Relaxed surfaces of V2Cd3O8 (P4332)

Miller indices refer to the conventional cell with roughly a = 8.9 Å. A slab's termination, or an adsorbate's site, needn't be the most stable one. Unless it was free, the lattice is the bulk crystal's, which may come from another functional.

A (310) slab (48 Cd, 128 O and 32 V atoms), relaxed in r2SCAN+U:
208
Lattice="8.8342 0 0 0 27.9363 0 0 0 27.2369" pbc="T T F"
O 7.464 22.711 7.265
O 3.701 16.094 7.449
O 7.389 9.354 7.68
O 3.318 1.63 7.77
O 5.377 7.621 7.93
O 5.536 21.047 8.135
O 5.497 14.256 8.154
O 5.177 27.714 8.313
V 6.574 22.351 8.531
O 2.759 4.682 8.599
Cd 4.177 6.155 8.686
O 8.168 11.995 8.701
Cd 6.051 12.296 8.71
V 4.544 15.561 8.688
O 8.249 25.469 8.653
V 6.399 8.735 8.755
Cd 4.996 19.164 8.797
V 4.327 1.128 8.895
O 2.929 18.649 8.937
Cd 6.184 25.937 8.889
O 5.547 23.822 8.992
O 5.438 2.519 9.343
O 0.814 2.74 9.316
O 1.229 10.114 9.347
O 5.635 17.046 9.277
Cd 7.527 2.509 9.411
O 5.343 10.185 9.362
O 1.438 23.629 9.361
Cd 7.717 16.729 9.502
O 0.987 16.812 9.524
Cd 3.226 9.752 9.697
Cd 3.607 23.419 9.663
O 7.676 21.833 9.842
V 1.895 4.014 9.882
O 3.42 14.992 9.926
V 0.389 24.942 9.896
O 7.317 7.867 10.001
V 0.178 11.298 9.957
Cd 1.243 14.635 9.961
Cd 0.992 21.504 9.985
Cd 1.048 0.542 10.099
V 2.056 18.062 10.208
O 7.653 0.489 10.329
O 3.268 0.567 10.289
O 7.76 14.61 10.269
O 1.38 26.312 10.328
O 3.586 7.669 10.391
O 3.21 21.4 10.438
O 0.978 5.308 10.591
Cd 7.661 5.794 10.662
O 1.154 12.57 10.681
O 5.415 5.759 10.796
O 1.102 19.395 10.77
O 5.726 12.816 10.888
O 5.175 19.632 11.039
O 5.653 26.691 11.016
O 3.018 3.458 11.05
O 7.884 10.638 11.135
O 8.199 24.481 11.209
Cd 3.439 26.374 11.181
Cd 5.262 3.59 11.373
O 7.652 3.563 11.475
V 6.735 14.044 11.514
O 3.145 17.484 11.457
V 6.586 0.054 11.622
V 4.576 7.097 11.637
Cd 5.612 10.759 11.648
O 7.882 17.292 11.699
Cd 5.617 17.541 11.667
V 4.188 20.83 11.727
O 3.076 24.258 11.695
O 3.338 10.314 11.883
Cd 7.996 8.646 12.045
O 5.699 15.315 12.049
Cd 7.435 22.344 11.951
O 0.864 1.694 12.12
O 5.578 1.386 12.163
Cd 3.476 15.166 12.169
O 1.118 15.348 12.231
O 5.197 22.121 12.229
Cd 3.094 1.486 12.348
O 5.568 8.38 12.254
O 1.025 22.32 12.253
O 1.352 8.47 12.417
Cd 1.342 6.216 12.669
V 8.705 2.913 12.758
O 3.565 6.446 12.842
Cd 1.117 13.011 12.84
O 7.69 13.357 12.784
O 7.777 6.381 12.858
V 0.104 16.631 12.864
Cd 0.812 20.067 12.946
V 2.032 23.594 12.897
O 7.546 27.409 12.902
O 3.18 20.204 13.041
V 2.353 9.685 13.11
O 7.435 20.328 13.094
O 3.536 27.32 13.145
O 3.374 13.146 13.223
Cd 7.696 25.243 13.303
O 0.894 4.134 13.411
O 5.774 4.428 13.507
O 1.037 17.919 13.519
O 1.09 24.875 13.533
O 1.357 10.937 13.73
O 5.508 18.426 13.704
O 5.454 25.382 13.717
O 5.311 11.231 13.825
Cd 3.279 18.058 13.934
O 7.791 2.219 14.014
V 6.77 5.68 14.127
O 7.953 15.981 14.091
O 3.017 22.973 14.143
O 7.597 23.098 14.196
O 3.129 15.892 14.334
V 6.449 19.708 14.34
Cd 5.229 23.234 14.291
Cd 5.534 2.354 14.397
O 7.982 8.919 14.395
O 3.36 8.984 14.379
V 4.521 26.671 14.373
O 3.273 2.008 14.453
V 4.288 12.452 14.479
Cd 5.759 9.149 14.568
O 5.769 6.895 14.82
Cd 7.511 13.879 14.889
O 5.535 0.017 15.005
O 1.151 6.985 14.982
O 5.442 20.981 14.984
O 0.78 21.18 15.008
Cd 7.894 0.198 15.068
O 5.281 13.671 15.117
O 1.161 13.979 15.074
O 1.281 0.05 15.188
Cd 3.579 6.719 15.192
Cd 3.018 20.957 15.286
O 7.755 5.051 15.354
O 7.493 19.044 15.541
V 8.605 22.471 15.51
O 3.465 26.01 15.538
Cd 1.195 4.606 15.589
V 0.158 8.268 15.6
V 2.169 15.311 15.615
Cd 1.199 25.761 15.57
V 2.318 1.321 15.723
O 3.235 11.802 15.762
O 7.562 25.817 15.78
Cd 0.845 11.775 15.864
O 3.782 18.821 16.028
O 3.467 4.727 16.102
Cd 7.856 16.927 16.056
O 7.435 11.907 16.187
O 1.236 16.611 16.221
O 0.758 23.669 16.198
O 1.308 2.549 16.349
O 0.997 9.606 16.441
O 5.519 23.906 16.467
O 5.571 2.795 16.556
Cd 3.244 9.571 16.575
O 5.395 10.057 16.646
O 8.003 7.696 16.846
O 7.627 21.901 16.799
O 7.685 14.798 16.947
O 3.236 14.876 16.907
O 5.797 16.989 16.909
O 3.343 0.755 16.968
V 6.473 25.239 17.029
Cd 5.465 14.823 17.138
O 2.9 7.498 17.236
O 7.837 0.373 17.31
Cd 5.66 0.73 17.275
V 4.596 4.067 17.28
V 4.806 18.36 17.341
Cd 5.409 21.797 17.252
V 6.312 11.351 17.355
O 3.259 21.469 17.395
Cd 7.643 5.613 17.54
Cd 8.024 19.882 17.574
O 5.404 26.489 17.713
Cd 3.3 26.572 17.735
Cd 3.109 12.856 17.826
O 0.926 5.18 17.875
O 5.646 5.251 17.89
O 5.231 12.625 17.921
O 1.021 12.846 17.894
O 5.855 19.672 17.876
O 1.218 26.256 17.96
O 1.13 19.479 18.245
V 8.745 14.237 18.341
Cd 1.767 17.365 18.348
O 7.346 24.652 18.3
Cd 0.579 24.138 18.439
Cd 1.634 3.069 18.527
O 3.751 3.37 18.535
V 1.982 6.63 18.482
V 0.127 27.74 18.549
Cd 8.594 9.21 18.551
O 7.176 10.683 18.638
O 3.832 17.833 18.584
V 2.157 20.951 18.706
O 0.76 15.587 18.924
O 1.08 1.109 19.083
O 1.119 22.254 19.102
O 0.96 7.744 19.307
O 7.736 13.735 19.467
O 2.972 6.011 19.557
O 8.118 27.207 19.788
O 3.047 20.59 19.971

A (311) slab (48 Cd, 128 O and 32 V atoms), relaxed in r2SCAN+U with the first 97 atoms held:
208
Lattice="12.4935 0 0 6.2467 20.7181 0 0 0 26.6721" pbc="T T F"
O 9.361 5.926 11.176
O 12.502 5.951 11.229
O 7.749 0.453 11.301
O 14.114 10.812 11.301
O 9.37 15.938 11.326
O 10.613 0.491 11.361
O 11.25 10.834 11.369
O 12.493 15.974 11.401
O 1.746 0.694 11.475
O 4.51 0.691 11.49
O 6.381 5.908 11.473
V 12.493 7.645 11.476
O 15.474 16.269 11.458
O 4.86 10.807 11.605
O 7.624 10.794 11.597
V 9.37 17.672 11.632
Cd 7.96 4.284 11.746
V 6.43 7.589 11.789
V 15.433 17.948 11.789
Cd 4.685 4.512 11.875
Cd 3.275 9.189 11.875
Cd 7.657 14.368 11.875
Cd 12.19 19.776 12.004
Cd 1.41 4.466 12.134
Cd 9.522 9.646 12.134
Cd 10.932 14.323 12.134
V 9.187 0.886 12.22
V 12.677 11.245 12.22
Cd 14.207 14.551 12.263
V 3.123 1.163 12.376
O 11.107 8.027 12.404
O 13.871 8.041 12.411
V 6.247 11.19 12.533
O 12.628 12.927 12.536
O 7.993 18.141 12.533
O 10.756 18.144 12.518
O 9.227 2.565 12.551
O 6.247 2.861 12.607
O 5.003 8 12.64
O 16.86 18.343 12.647
O 3.123 2.896 12.683
O 7.867 8.023 12.708
O 13.996 18.382 12.708
O 6.256 12.884 12.779
O 15.608 12.909 12.832
O 12.636 2.752 12.947
O 9.236 13.124 12.954
Cd 6.095 16.997 13.077
Cd 9.673 6.592 13.336
Cd 12.342 16.905 13.595
O 9.236 0.06 13.718
O 12.636 10.432 13.725
O 3.114 0.276 13.84
O 6.256 0.3 13.893
O 5.003 5.184 14.032
O 7.867 5.162 13.964
O 3.123 10.288 13.989
O 7.749 15.521 13.964
O 10.613 15.559 14.025
O 0.134 0.257 14.136
V 6.247 1.994 14.139
O 6.247 10.323 14.065
O 9.227 10.619 14.121
O 14.239 15.761 14.139
O 17.003 15.759 14.154
O 13.871 5.144 14.261
O 11.107 5.157 14.268
V 15.617 12.021 14.296
Cd 7.96 19.351 14.409
V 12.677 1.939 14.452
Cd 9.522 3.538 14.539
Cd 13.904 8.718 14.539
V 9.187 12.298 14.452
Cd 17.179 19.58 14.539
Cd 5.944 14.126 14.668
Cd 3.275 3.995 14.797
Cd 4.685 8.672 14.797
Cd 13.904 19.534 14.797
V 6.43 5.595 14.883
Cd 7.96 8.901 14.926
V 9.187 15.954 14.883
V 15.617 16.231 15.04
O 4.86 2.377 15.067
O 7.624 2.39 15.075
V 12.493 5.54 15.196
O 6.381 7.277 15.199
O 4.51 12.493 15.182
O 14.239 12.491 15.197
O 9.227 17.633 15.214
O 11.25 2.35 15.304
O 10.613 12.693 15.311
O 6.247 17.929 15.271
O 15.617 17.964 15.346
O 1.621 2.372 15.371
O 12.502 7.233 15.443
O 7.749 12.731 15.371
O 9.361 7.258 15.496
O 9.135 3.044 7.399
O 6.425 13.941 7.372
O 12.772 13.805 7.639
O 2.764 3.686 7.747
Cd 9.613 17.622 8.281
O 7.813 16.558 8.417
O 4.215 6.203 8.46
O 6.509 11.497 8.476
O 2.717 1.192 8.64
O 9.31 0.589 8.663
O 14.015 6.24 8.738
O 8.161 6.337 8.694
O 12.646 11.27 8.663
O 17.475 16.635 8.656
V 9.334 2.431 8.846
V 6.339 13.188 8.771
O 11.157 16.312 8.825
O 10.778 6.393 8.866
Cd 6.154 6.215 8.952
V 12.756 13.071 9.046
O 13.897 16.373 9.034
V 2.816 2.857 9.099
Cd 12.322 4.851 9.218
Cd 14.081 9.79 9.22
Cd 11.014 9.997 9.317
Cd 9.538 14.737 9.255
V 6.416 17.089 9.346
Cd 14.023 19.976 9.345
Cd 15.852 15.307 9.388
O 6.439 18.913 9.371
O 10.894 2.982 9.46
V 2.931 6.624 9.501
Cd 7.411 9.982 9.523
O 4.758 13.579 9.55
Cd 17.121 19.997 9.499
Cd 8.132 20.295 9.642
V 9.427 6.835 9.685
O 3.048 8.405 9.776
O 9.324 8.73 9.801
O 7.744 13.722 9.778
V 12.538 16.791 9.839
O 7.962 2.973 9.851
O 4.368 3.23 9.948
O 11.293 13.563 9.883
O 14.243 13.552 9.931
O 12.464 8.479 9.975
O 12.52 18.56 9.954
O 1.31 3.333 10.058
O 6.359 8.244 10.226
O 9.41 18.607 10.159
O 15.537 18.69 10.239
Cd 6.076 2.014 10.496
Cd 15.968 12.308 10.75
O 6.48 16.393 10.89
Cd 12.248 1.978 10.965
O 3.06 5.774 11.008
O 3.061 7.382 15.624
O 12.645 17.663 15.608
Cd 12.311 11.282 15.751
Cd 3.501 0.831 15.987
Cd 6.089 11.197 16.214
O 6.374 4.93 16.431
O 9.29 15.178 16.388
O 15.669 15.418 16.483
O 13.811 9.824 16.565
O 12.453 4.696 16.679
O 4.403 9.93 16.697
O 6.288 15.23 16.656
O 7.984 20.331 16.665
O 7.981 10.213 16.798
V 6.276 17.045 16.845
O 17.505 20.289 16.78
O 9.334 4.446 16.859
O 3.016 4.761 16.887
O 14.048 20.162 16.902
V 9.431 6.341 16.987
V 2.921 6.546 17.145
Cd 14.533 13.758 17.107
O 12.705 14.976 17.112
O 11.025 20.269 17.125
Cd 7.443 3.19 17.185
O 10.92 10.218 17.191
Cd 10.902 13.947 17.214
V 12.623 16.834 17.157
Cd 11.001 3.152 17.382
Cd 7.765 13.953 17.4
Cd 9.556 18.552 17.366
Cd 1.569 3.361 17.473
Cd 12.315 8.357 17.454
V 15.319 10.309 17.533
Cd 15.658 18.716 17.523
V 0.216 0.058 17.575
Cd 6.156 6.971 17.747
O 7.654 17.464 17.668
O 17.45 17.499 17.737
O 10.78 6.79 17.8
V 9.357 10.774 17.805
O 14.009 6.948 17.9
O 15.187 11.96 17.937
O 11.174 17.195 17.913
V 12.634 20.678 17.874
O 12.62 1.893 17.981
O 8.161 6.83 17.976
O 9.328 12.607 17.985
O 13.919 17.38 18.021
O 6.484 1.68 18.139
O 4.208 6.966 18.182
O 15.247 9.494 18.894
O 6.517 20.056 18.984
O 9.158 10.152 19.246
O 12.726 19.969 19.292

A (210) slab (36 Cd, 96 O and 24 V atoms), relaxed in r2SCAN+U with the first 76 atoms held:
156
Lattice="8.8342 0 0 0 19.754 0 0 0 28.7658" pbc="T T F"
V 2.338 2.905 11.594
O 7.961 9.311 11.705
Cd 1.319 19.164 11.722
O 0.885 14.542 11.836
O 3.532 19.454 11.784
O 5.48 14.378 11.932
O 7.772 19.279 11.858
O 1.336 4.236 11.985
O 3.081 9.2 12.038
O 5.29 4.569 12.096
Cd 3.098 14.417 12.105
V 8.704 15.861 12.233
V 4.287 5.868 12.582
Cd 7.516 7.312 12.71
O 0.873 17.161 12.719
O 7.499 12.529 12.777
O 5.753 17.494 12.83
O 1.063 7.352 12.883
O 7.949 2.275 13.031
O 3.355 2.451 12.957
O 5.303 7.188 12.979
Cd 5.736 2.565 13.093
O 3.544 12.418 13.11
V 6.755 18.824 13.221
V 2.079 8.715 13.337
Cd 7.73 10.467 13.601
O 7.759 15.402 13.584
O 5.74 0.364 13.695
O 1.134 10.066 13.797
O 1.146 0.438 13.87
O 3.271 5.414 13.945
Cd 3.527 0.302 13.985
Cd 0.89 5.241 13.985
O 5.492 10.67 13.998
Cd 5.521 15.597 13.985
O 7.511 5.51 14.109
O 3.284 15.2 14.188
V 0.13 1.801 14.325
V 4.547 12.026 14.441
O 7.701 18.382 14.577
O 3.094 8.318 14.657
O 1.075 3.158 14.768
O 7.688 8.414 14.821
Cd 5.307 8.587 14.781
Cd 7.944 13.526 14.781
Cd 1.104 17.985 14.781
O 5.563 13.39 14.895
O 5.551 3.762 14.969
O 1.323 13.464 15.071
Cd 3.313 3.361 15.164
O 3.342 18.18 15.182
V 6.496 5.113 15.429
V 2.338 14.757 15.545
O 7.961 1.41 15.656
Cd 1.319 11.263 15.673
O 3.532 11.552 15.735
O 0.885 6.64 15.787
O 7.772 11.377 15.808
O 5.48 6.476 15.883
O 1.336 16.088 15.936
O 3.081 1.299 15.988
O 5.29 16.421 16.047
Cd 3.098 6.516 16.056
V 8.704 7.96 16.184
V 4.287 17.721 16.532
O 7.499 4.627 16.728
O 0.873 9.259 16.669
Cd 7.516 19.164 16.66
O 5.753 9.592 16.78
O 1.063 19.204 16.833
O 3.355 14.303 16.908
O 5.303 19.04 16.929
O 7.949 14.128 16.982
Cd 5.736 14.417 17.044
O 3.544 4.516 17.061
V 6.755 10.923 17.172
O 3.212 13.858 7.483
O 7.605 7.144 8.004
O 2.663 16.968 7.973
O 5.015 12.048 8.262
V 4.217 13.502 8.661
O 5.747 5.457 8.915
O 5.362 14.897 8.94
Cd 7.437 14.992 8.873
O 0.694 15.22 8.88
O 8.154 9.976 9.036
Cd 6.087 10.461 9.141
O 3.725 0.572 9.252
V 6.669 6.864 9.254
V 1.835 16.577 9.261
O 5.541 8.324 9.483
O 0.909 18.055 9.761
Cd 7.676 18.197 9.875
Cd 5.239 3.767 9.966
O 1.362 8.318 9.983
Cd 0.945 13.21 9.968
O 5.601 18.532 9.965
Cd 3.551 8.137 10.099
O 3.159 13.175 10.132
O 3.184 3.312 10.24
O 7.533 13.172 10.152
V 0.24 9.632 10.37
V 4.627 0.177 10.482
O 2.966 16.167 10.549
O 7.736 6.491 10.649
O 5.783 1.683 10.749
O 1.167 11.069 10.653
Cd 5.133 16.415 10.668
Cd 1.059 6.223 10.84
O 7.597 16.219 10.915
Cd 7.941 1.618 10.964
O 1.221 1.623 11.086
O 5.541 11.592 11.091
O 3.31 6.256 11.22
Cd 3.321 11.251 11.278
V 6.474 12.966 11.492
V 2.056 0.862 17.274
Cd 7.738 2.576 17.488
O 7.728 7.572 17.546
O 1.124 2.236 17.675
O 5.638 12.204 17.68
Cd 3.524 12.21 17.802
Cd 5.477 7.605 17.926
O 3.18 17.362 17.85
O 1.366 12.145 18.016
O 5.585 2.759 18.113
O 3.319 7.336 18.117
Cd 0.716 17.166 18.098
O 7.383 17.415 18.217
V 0.21 13.651 18.284
V 4.657 4.196 18.395
O 7.602 10.516 18.526
O 3.116 0.656 18.614
O 7.576 0.653 18.633
Cd 7.968 5.691 18.666
Cd 5.362 0.618 18.797
O 5.779 5.51 18.783
Cd 0.822 10.061 18.8
O 1.184 15.049 18.801
Cd 3.258 15.385 18.891
O 5.327 15.527 19.005
O 1.123 5.504 19.283
V 2.252 6.964 19.511
O 8.143 13.256 19.514
V 6.253 17.005 19.504
Cd 1.669 3.367 19.624
O 3.737 3.852 19.73
O 0.945 18.685 19.826
O 1.33 8.371 19.851
O 5.111 18.361 19.886
Cd 3.02 18.59 19.892
V 8.634 0.326 20.104
O 0.598 1.78 20.503
O 3.188 6.684 20.762
O 7.08 16.614 20.792
O 7.629 19.724 21.283

A (110) slab (24 Cd, 64 O and 16 V atoms), relaxed in r2SCAN+U:
104
Lattice="8.8342 0 0 0 12.4935 0 0 0 27.1715" pbc="T T F"
O 7.095 3.319 7.279
O 8.365 12.297 7.279
O 8.155 6.361 7.417
O 7.305 9.256 7.417
Cd 6.436 0.278 8.09
Cd 0.19 2.846 8.09
O 1.464 1.197 8.543
O 5.162 1.926 8.543
V 6.172 3.381 8.68
O 1.122 4.631 8.65
O 5.504 10.986 8.65
V 0.454 12.236 8.68
O 5.214 4.793 8.81
V 0.13 6.172 8.769
V 6.495 9.445 8.769
O 1.412 10.824 8.81
O 1.362 7.348 8.97
O 5.264 8.269 8.97
Cd 3.074 5.156 9.224
Cd 3.552 10.461 9.224
Cd 3.313 1.562 9.628
O 7.328 3.147 9.968
O 8.132 12.47 9.968
O 7.811 6.167 10.141
O 7.649 9.45 10.141
Cd 5.658 6.659 10.335
Cd 0.968 8.958 10.335
O 3.548 3.407 10.667
O 3.078 12.21 10.667
O 3.425 6.312 11.018
O 3.201 9.305 11.018
Cd 7.73 1.562 11.587
Cd 7.982 4.841 11.825
Cd 7.478 10.776 11.825
O 1.163 1.27 11.907
O 5.463 1.853 11.907
V 4.595 3.346 12.027
O 5.631 4.745 12.018
O 0.994 10.872 12.018
V 2.031 12.271 12.027
O 1.381 4.872 12.19
O 1.336 7.617 12.244
O 5.29 8 12.244
O 5.245 10.744 12.19
V 2.373 6.268 12.345
V 4.253 9.348 12.345
O 7.676 0.012 13.343
O 7.783 3.112 13.343
Cd 5.276 0.163 13.427
Cd 1.35 2.961 13.427
O 3.587 3.277 13.398
O 3.038 12.34 13.398
Cd 5.767 6.409 13.745
Cd 0.859 9.207 13.745
O 8.004 6.093 13.773
O 3.366 6.258 13.828
O 3.259 9.359 13.828
O 7.456 9.524 13.773
V 8.67 0.022 14.826
V 6.79 3.102 14.826
O 0.873 1.37 14.927
O 5.753 1.753 14.927
O 5.798 4.498 14.981
O 0.827 11.119 14.981
V 0.178 6.024 15.144
V 6.448 9.593 15.144
O 1.214 4.626 15.154
O 5.412 10.991 15.154
Cd 3.565 4.529 15.347
O 1.046 7.517 15.264
O 5.58 8.1 15.264
Cd 3.061 11.088 15.347
Cd 3.313 7.808 15.585
O 7.618 0.065 16.153
O 7.842 3.059 16.153
O 7.965 5.963 16.505
O 7.495 9.654 16.505
Cd 5.385 0.412 16.837
Cd 1.24 2.712 16.837
O 3.394 3.204 17.031
O 3.232 12.413 17.031
O 2.911 6.223 17.204
O 3.715 9.394 17.204
Cd 7.73 7.808 17.544
Cd 7.491 4.214 17.947
Cd 7.969 11.403 17.947
O 0.847 1.101 18.201
O 5.779 2.022 18.201
V 4.548 3.198 18.403
O 0.797 4.577 18.362
O 5.829 11.039 18.362
V 2.078 12.418 18.403
O 5.539 4.739 18.521
V 1.754 5.989 18.492
V 4.871 9.628 18.492
O 1.086 10.878 18.521
O 0.745 7.444 18.628
O 5.881 8.173 18.628
Cd 4.607 6.524 19.081
Cd 2.019 9.092 19.081
O 2.887 0.114 19.755
O 3.738 3.01 19.755
O 2.678 6.051 19.893
O 3.948 9.566 19.893

A (111) slab (36 Cd, 96 O and 24 V atoms), relaxed in r2SCAN+U with the first 95 atoms held:
156
Lattice="12.4935 0 0 6.2467 10.8197 0 0 0 32.207" pbc="T T F"
O 13.996 4.474 12.429
O 12.493 7.213 12.38
O 9.37 7.281 12.429
O 14.114 9.884 12.429
O 6.381 1.513 12.462
O 4.367 4.537 12.462
O 7.993 4.769 12.462
O 10.756 4.775 12.477
O 15.474 6.928 12.477
O 11.25 9.937 12.477
O 9.361 1.643 12.73
O 12.502 1.596 12.696
O 2.989 1.891 12.73
O 6.39 7.285 12.73
O 7.624 10.014 12.696
O 17.354 10.03 12.696
V 15.433 5.304 13.015
V 9.37 5.622 13.015
V 12.677 10.714 13.015
V 0 0 13.315
Cd 12.19 3.607 13.728
Cd 15.768 8.754 13.728
Cd 9.522 9.279 13.728
V 12.493 7.213 14.141
V 9.37 1.591 14.44
V 2.94 1.909 14.44
V 6.43 7.319 14.44
O 15.483 5.322 14.726
O 9.361 5.57 14.726
O 12.636 10.747 14.726
O 12.502 5.618 14.76
O 11.107 8.003 14.76
O 13.871 8.019 14.76
O 2.98 0.285 14.979
O 7.993 2.444 14.993
O 10.756 2.439 14.979
O 4.367 2.676 14.993
O 13.996 2.739 15.027
O 6.381 5.7 14.993
O 5.003 8.096 14.979
O 7.867 8.149 15.027
O 15.617 10.752 15.027
O 0 0 15.075
Cd 6.095 1.716 16.031
Cd 7.96 4.421 16.031
Cd 4.685 4.683 16.031
Cd 13.904 4.771 16.278
Cd 9.673 7.213 16.278
Cd 13.904 9.655 16.278
Cd 12.342 1.891 16.526
Cd 17.179 9.743 16.526
Cd 7.96 10.006 16.526
O 7.749 0.868 17.529
O 6.247 3.607 17.481
O 3.123 3.675 17.529
O 7.867 6.277 17.529
O 10.613 0.931 17.563
O 1.746 1.163 17.563
O 4.51 1.168 17.577
O 9.227 3.321 17.577
O 5.003 6.33 17.577
O 6.381 8.726 17.563
O 12.636 3.679 17.83
O 11.107 6.423 17.796
O 13.871 6.408 17.796
O 12.502 8.809 17.796
O 9.361 8.856 17.83
O 15.483 9.104 17.83
V 9.187 1.697 18.116
V 3.123 2.015 18.116
V 6.43 7.107 18.116
V 12.493 7.213 18.415
Cd 5.944 0 18.828
Cd 9.522 5.147 18.828
Cd 3.275 5.672 18.828
V 6.247 3.607 19.241
V 12.677 3.713 19.541
V 9.37 8.804 19.541
V 15.433 9.122 19.541
O 9.236 1.716 19.827
O 3.114 1.963 19.827
O 6.39 7.141 19.827
O 6.256 2.011 19.86
O 4.86 4.397 19.86
O 7.624 4.412 19.86
O 12.628 2.094 20.094
O 11.25 4.489 20.079
O 14.114 4.542 20.127
O 9.37 7.145 20.127
O 15.474 7.498 20.079
O 7.993 9.657 20.094
O 10.756 9.652 20.079
O 16.86 9.889 20.094
O 13.996 9.952 20.127
O 12.493 7.213 20.176
O 0 0 7.303
O 4.888 2.769 7.635
O 7.652 2.849 7.635
O 6.201 5.202 7.635
O 15.422 5.112 7.772
O 9.21 5.728 7.772
O 12.849 10.8 7.772
V 6.247 3.607 8.181
Cd 3.35 1.684 8.546
Cd 9.36 2.059 8.546
Cd 6.03 7.076 8.546
V 0 0 8.886
V 6.51 0.023 9.352
O 10.957 0.755 9.427
O 1.422 0.953 9.427
V 3.012 5.17 9.352
V 9.219 5.626 9.352
O 6.361 9.112 9.427
O 4.964 0.725 9.826
O 9.383 3.936 9.826
O 4.393 6.158 9.826
O 14.036 5.988 9.922
O 10.662 6.49 9.922
O 12.783 9.161 9.922
O 8.01 0.875 9.982
O 3 3.445 9.982
O 6.247 3.607 10.034
O 7.731 6.499 9.982
Cd 12.262 5.388 10.97
Cd 14.19 7.925 10.97
Cd 11.029 8.326 10.97
Cd 9.717 0.12 11.188
Cd 1.492 2.344 11.188
Cd 7.531 8.355 11.188
Cd 4.713 2.486 11.322
Cd 7.985 2.838 11.322
Cd 6.043 5.496 11.322
Cd 7.71 1.022 21.221
Cd 3.277 3.631 21.221
Cd 7.753 6.166 21.221
Cd 2.236 0.574 21.384
Cd 10.878 1.649 21.384
Cd 5.626 8.596 21.384
Cd 11.508 5.62 21.928
Cd 14.366 7.156 21.928
Cd 11.606 8.863 21.928
O 9.287 0.564 22.559
O 2.092 2.495 22.559
O 11.731 3.271 22.645
O 7.362 7.76 22.559
O 16.289 8.524 22.645
O 9.461 9.844 22.645
O 13.601 5.352 22.804
O 10.328 7.184 22.804
O 13.551 9.103 22.804
V 13.328 3.621 23.263
V 8.965 8.286 23.263
V 15.187 9.732 23.263
O 13.341 3.453 24.833
O 8.813 8.359 24.833
O 15.326 9.827 24.833
